Relaxed structures from a DFT study of N on O's site in amorphous In-Ga-Zn oxide (In:Ga:Zn = 5:1:3)

They can include metastable forms and reference structures, such as a clean host or a free molecule. Learned potentials proposed many of the starting structures, and made any amorphous part.

A periodic cell (Ga8In40NO95Zn24, charge -1), relaxed in r2SCAN:
168
Lattice="12.8931 0 0 0 12.8931 0 0 0 12.8931" pbc="T T T"
O 7.609 3.077 0.122
O 4.128 10.026 0.199
O 5.841 7.946 0.306
O 7.33 10.682 0.284
Zn 9.226 1.936 0.363
O 12.048 8.382 0.5
In 1.517 4.758 0.689
In 6.198 1.631 0.944
O 4.236 2.612 0.895
O 9.071 8.478 0.923
O 3.349 5.838 0.993
O 12.403 2.891 1.051
In 3.843 7.894 1.164
O 8.233 0.649 1.44
Zn 0.601 7.66 1.42
O 9.62 5.62 1.536
O 6.188 5.476 1.627
O 12.722 5.758 1.636
Zn 7.15 8.905 1.594
Zn 1.007 11.755 1.59
In 10.857 9.767 1.713
Zn 4.503 11.203 1.702
In 7.952 4.289 1.855
O 5.476 12.836 1.909
Zn 2.854 1.844 2.045
O 9.641 2.904 2.062
O 1.273 0.724 2.185
In 4.449 4.355 2.188
In 7.52 11.683 2.164
In 11.197 4.335 2.296
Ga 9.394 7.24 2.283
Ga 12.575 1.649 2.428
O 2.319 3.717 2.369
O 2.045 8.07 2.522
O 5.997 10.206 2.594
O 12.596 10.701 2.586
O 2.704 11.168 2.561
O 11.253 0.445 2.783
O 6.34 2.929 2.79
O 9.33 10.69 2.856
O 4.672 7.874 3.108
O 7.862 7.819 3.168
O 10.745 8.052 3.245
In 9.256 1.156 3.35
In 6.237 6.556 3.568
O 12.438 2.996 3.724
In 1.468 9.784 3.714
O 3.735 1.422 3.769
Zn 1.22 4.076 3.859
O 7.76 5.096 3.879
Zn 5.545 0.486 3.985
O 7.406 12.879 3.992
O 4.498 5.322 4.155
O 10.766 5.3 4.203
In 2.939 7.012 4.224
In 2.752 12.496 4.207
Zn 9.347 9.295 4.348
In 11.635 11.886 4.332
In 5.191 9.621 4.441
In 12.18 6.813 4.485
O 1.175 5.833 4.572
In 7.014 3.264 4.806
O 0.327 8.547 4.822
O 9.012 2.589 4.895
O 0.984 11.541 4.915
O 4.613 11.656 4.933
O 3.156 9.125 4.952
Zn 8.922 6.013 5.071
O 9.79 12.855 5.087
O 7.327 9.956 5.173
O 10.773 10.257 5.341
Zn 10.345 3.871 5.486
O 1.699 3.244 5.595
O 5.952 7.627 5.624
In 3.616 2.323 5.739
Zn 0.024 2.351 5.668
In 8.05 11.824 5.719
O 5.732 1.829 5.76
O 12.23 0.567 5.87
O 8.943 7.771 5.911
O 2.83 0.425 6.192
O 6.697 4.612 6.367
O 3.105 6.684 6.368
Ga 7.342 8.593 6.423
In 5.026 5.846 6.462
In 12.181 9.244 6.477
Zn 1.995 5.01 6.582
O 11.811 7.05 6.59
In 10.267 1.107 6.769
O 11.468 2.997 6.833
O 9.46 5.094 6.765
Zn 2.882 8.611 6.834
In 0.938 12.525 6.898
O 3.85 3.992 6.954
In 4.286 11.878 7.115
O 6.473 12.135 7.139
O 4.243 9.783 7.641
O 12.503 11.042 7.647
O 9.108 11.836 7.597
O 8.566 2.067 7.669
In 9.922 7.033 7.7
O 1.132 8.684 7.699
In 6.494 1.322 7.773
In 7.94 4.326 8.021
O 7.46 9.197 8.13
Zn 11.884 4.248 8.199
O 0.849 5.129 8.193
O 1.071 1.3 8.289
O 2.302 11.737 8.345
O 10.933 8.815 8.37
O 4.595 0.647 8.499
In 12.885 7.063 8.49
O 5.202 5.726 8.572
In 10.625 10.878 8.625
Ga 4.601 3.976 8.653
O 10.945 0.76 8.894
O 6.246 3.181 8.946
O 8.339 6.334 8.987
In 7.432 11.276 8.958
Zn 2.785 0.882 9.092
O 11.175 5.818 9.06
In 1.051 10.224 9.16
Ga 12.575 1.466 9.377
Zn 7.209 7.858 9.548
Ga 4.459 9.778 9.46
O 7.309 0.475 9.631
In 9.094 1.471 9.741
O 3.255 3.277 9.676
O 12.518 3.245 9.906
O 8.721 3.582 9.999
In 1.523 4.44 10.153
O 2.631 6.293 10.192
Zn 4.546 6.4 10.248
O 5.273 8.208 10.206
N 5.645 11.064 10.229
O 0.334 8.226 10.287
O 12.165 10.779 10.328
O 9.4 11.486 10.324
O 2.771 9.805 10.373
Zn 5.362 0.138 10.473
In 9.679 5.43 10.6
O 3.197 0.73 11.034
In 6.867 3.629 11.111
O 7.893 8.917 11.081
O 12.768 0.784 11.188
Ga 1.57 7.266 11.28
In 11.593 9.022 11.432
In 11.102 12.314 11.412
O 5.122 4.784 11.451
O 10.464 7.267 11.466
O 5.719 1.757 11.623
Zn 1.612 0.08 11.675
O 10.191 1.377 11.686
In 3.798 2.726 11.693
O 7.827 5.772 11.767
In 11.975 2.818 11.935
O 0.579 5.816 11.88
In 5.977 9.66 11.861
Zn 8.785 10.473 11.945
O 1.753 3.353 12.021
O 10.819 4.497 12.11
Zn 8.628 7.508 12.214
Ga 2.546 10.043 12.178
O 1.347 11.354 12.617
Zn 6.08 6.072 12.661
Zn 11.639 6.195 12.729
O 2.094 8.289 12.704
O 10.648 10.69 12.658

A periodic cell (Ga8In40NO95Zn24, charge -1), relaxed in HSE06:
168
Lattice="12.8931 0 0 0 12.8931 0 0 0 12.8931" pbc="T T T"
O 7.591 3.08 0.136
O 4.136 10.032 0.2
O 5.838 7.952 0.31
O 7.327 10.679 0.298
Zn 9.202 1.927 0.378
O 12.081 8.449 0.529
In 1.537 4.766 0.673
O 4.244 2.619 0.899
O 9.093 8.485 0.927
In 6.189 1.642 0.964
O 12.325 2.886 1.012
O 3.341 5.857 1.005
In 3.847 7.903 1.162
Zn 0.607 7.637 1.417
O 8.223 0.648 1.466
O 6.188 5.458 1.627
O 9.606 5.607 1.56
O 12.716 5.74 1.58
Zn 7.156 8.913 1.596
Zn 1.01 11.752 1.606
In 10.864 9.786 1.725
Zn 4.505 11.206 1.709
In 7.946 4.276 1.88
O 5.48 12.845 1.921
O 1.236 0.756 2.045
Zn 2.846 1.844 2.058
O 9.63 2.904 2.075
In 4.438 4.37 2.168
In 7.519 11.684 2.175
In 11.186 4.337 2.294
Ga 9.399 7.243 2.274
Ga 12.553 1.654 2.381
O 2.324 3.726 2.353
O 2.045 8.092 2.519
O 5.998 10.215 2.609
O 12.589 10.724 2.616
O 2.703 11.18 2.59
O 11.244 0.463 2.822
O 6.339 2.922 2.807
O 9.322 10.683 2.848
O 7.855 7.797 3.148
O 4.673 7.879 3.1
O 10.741 8.046 3.249
In 9.248 1.157 3.369
In 6.227 6.554 3.548
O 12.458 2.998 3.682
In 1.457 9.784 3.721
O 3.698 1.387 3.786
Zn 1.231 4.09 3.849
O 7.735 5.097 3.888
Zn 5.558 0.492 3.993
O 7.421 12.863 4.005
O 4.49 5.337 4.128
O 10.777 5.302 4.198
In 2.939 7.019 4.208
Zn 9.367 9.304 4.348
In 2.792 12.448 4.261
In 5.198 9.608 4.439
In 11.643 11.908 4.353
O 1.168 5.862 4.514
In 12.178 6.821 4.497
In 7.002 3.266 4.813
O 0.31 8.56 4.825
O 8.991 2.6 4.882
O 3.158 9.12 4.946
O 1.003 11.546 4.93
Zn 8.915 6.028 5.049
O 4.633 11.631 4.965
O 9.789 12.875 5.129
O 7.331 9.961 5.18
O 10.793 10.273 5.334
Zn 10.319 3.884 5.486
Zn 0.009 2.362 5.624
O 1.698 3.252 5.587
O 5.955 7.622 5.615
In 3.599 2.303 5.745
In 8.06 11.821 5.734
O 5.716 1.829 5.758
O 12.245 0.571 5.879
O 8.943 7.776 5.908
O 2.846 0.409 6.224
O 3.107 6.672 6.343
O 6.67 4.592 6.372
In 5.022 5.844 6.445
Ga 7.342 8.591 6.415
In 12.176 9.247 6.478
Zn 2.013 4.996 6.607
O 11.814 7.045 6.587
In 10.285 1.138 6.777
O 11.469 3.016 6.813
O 9.421 5.099 6.752
Zn 2.875 8.604 6.829
O 3.847 3.974 6.945
In 0.934 12.515 6.908
In 4.306 11.864 7.132
O 6.483 12.148 7.14
O 9.095 11.764 7.614
O 8.562 2.061 7.661
In 9.922 7.016 7.676
O 1.12 8.677 7.704
O 4.227 9.787 7.659
O 12.493 11.035 7.658
In 6.49 1.319 7.772
In 7.917 4.334 8.018
O 7.434 9.192 8.12
Zn 11.917 4.24 8.211
O 0.857 5.148 8.216
O 1.069 1.261 8.312
O 10.93 8.797 8.335
O 2.287 11.715 8.347
O 4.605 0.617 8.516
O 5.199 5.719 8.544
In 12.862 7.069 8.494
Ga 4.606 3.971 8.64
In 10.618 10.838 8.634
O 10.93 0.809 8.884
O 6.243 3.171 8.933
In 7.427 11.268 8.949
O 11.162 5.814 9.039
O 8.343 6.338 8.972
Zn 2.779 0.781 9.112
In 1.045 10.21 9.161
Ga 12.576 1.459 9.387
Ga 4.464 9.769 9.473
O 7.323 0.471 9.619
Zn 7.218 7.874 9.55
In 9.082 1.491 9.727
O 3.277 3.31 9.696
O 12.545 3.236 9.919
O 8.692 3.59 9.992
In 1.547 4.449 10.17
O 2.647 6.297 10.191
Zn 4.561 6.39 10.23
O 5.277 8.207 10.216
N 5.664 11.049 10.234
O 0.335 8.221 10.287
O 12.164 10.761 10.332
O 9.416 11.473 10.324
O 2.77 9.812 10.374
Zn 5.394 0.133 10.47
In 9.66 5.454 10.575
O 3.16 0.733 11.053
In 6.863 3.62 11.12
O 7.901 8.924 11.089
O 12.73 0.777 11.193
Ga 1.591 7.276 11.264
O 5.164 4.803 11.446
In 11.084 12.306 11.399
O 10.508 7.28 11.465
In 11.631 9.035 11.475
O 5.718 1.755 11.631
Zn 1.578 0.105 11.736
O 10.157 1.371 11.679
In 3.801 2.703 11.69
O 7.858 5.801 11.759
In 11.9 2.807 11.91
O 0.61 5.82 11.861
In 5.99 9.656 11.865
O 1.799 3.377 12.028
O 10.799 4.504 12.048
Zn 8.788 10.477 11.959
Zn 8.672 7.527 12.21
Ga 2.556 10.046 12.179
O 1.364 11.347 12.632
Zn 6.123 6.08 12.666
Zn 11.667 6.157 12.676
O 2.115 8.288 12.692
O 10.652 10.71 12.667
